Relaxed structures from a DFT study of a 3-layer stack of H-MoTe2 in AbA BcB CaC stacking; sites lettered from the bottom, anions in capitals

They can include metastable forms, forms that only their symmetry keeps from distorting, and reference structures, such as a clean host or a free molecule. Many lattices were held, and may come from another functional.

A free-standing sheet (3 Mo and 6 Te atoms), relaxed in optB86b-vdW:
9
Lattice="3.047 -1.7592 0 3.047 1.7592 0 0 0 32" pbc="T T F"
Te 0 0 7.1
Mo 2.031 0 8.915
Te 0 0 10.735
Te 2.031 0 14.182
Mo 4.063 0 15.998
Te 2.031 0 17.819
Te 4.063 0 21.266
Mo 0 0 23.084
Te 4.063 0 24.901
